Relaxed structures from a DFT study of perovskite SrTiO3 with 3 Ba for Sr in 4 formula units; lowest arrangement found, (001) film clamped to the lattice of LaNiO3

They can include metastable forms, forms that only their symmetry keeps from distorting, and reference structures, such as a clean host or a free molecule. Many lattices were held, and may come from another functional. Learned potentials proposed many of the starting structures, and made any amorphous part.

A crystal, started in the perovskite structure (Ba3SrTi4O12), relaxed in PBEsol while clamped as a (001) film:
{"group": "P4mm", "cell": {"a": 5.368, "c": 8.65}, "sites": [["Ba", "1a", 0, 0, 0.0116], ["Ba", "1a", 0, 0, 0.5149], ["Ba", "1b", 0.5, 0.5, 0.515], ["O", "2c", 0, 0.5, 0.475], ["O", "2c", 0, 0.5, 0.9842], ["O", "4d", 0.2499, 0.2499, 0.742], ["O", "4d", 0.2521, 0.2521, 0.2332], ["Sr", "1b", 0.5, 0.5, 0.0276], ["Ti", "2c", 0, 0.5, 0.2663], ["Ti", "2c", 0, 0.5, 0.7767]]}

A crystal, started in the perovskite structure (Ba3SrTi4O12), relaxed in r2SCAN+rVV10 while clamped as a (001) film:
{"group": "P4mm", "cell": {"a": 5.382, "c": 8.63}, "sites": [["Ba", "1a", 0, 0, 0.01], ["Ba", "1a", 0, 0, 0.5124], ["Ba", "1b", 0.5, 0.5, 0.5124], ["O", "2c", 0, 0.5, 0.4752], ["O", "2c", 0, 0.5, 0.9848], ["O", "4d", 0.2503, 0.2503, 0.7439], ["O", "4d", 0.2523, 0.2523, 0.2342], ["Sr", "1b", 0.5, 0.5, 0.0235], ["Ti", "2c", 0, 0.5, 0.2654], ["Ti", "2c", 0, 0.5, 0.7764]]}

A crystal, started in the perovskite structure (Ba3SrTi4O12), relaxed in LDA while clamped as a (001) film:
{"group": "P4mm", "cell": {"a": 5.316, "c": 8.455}, "sites": [["Ba", "1a", 0, 0, 0.0093], ["Ba", "1a", 0, 0, 0.5119], ["Ba", "1b", 0.5, 0.5, 0.5119], ["O", "2c", 0, 0.5, 0.4789], ["O", "2c", 0, 0.5, 0.9872], ["O", "4d", 0.2502, 0.2502, 0.7427], ["O", "4d", 0.2523, 0.2523, 0.2341], ["Sr", "1b", 0.5, 0.5, 0.023], ["Ti", "2c", 0, 0.5, 0.2649], ["Ti", "2c", 0, 0.5, 0.7746]]}
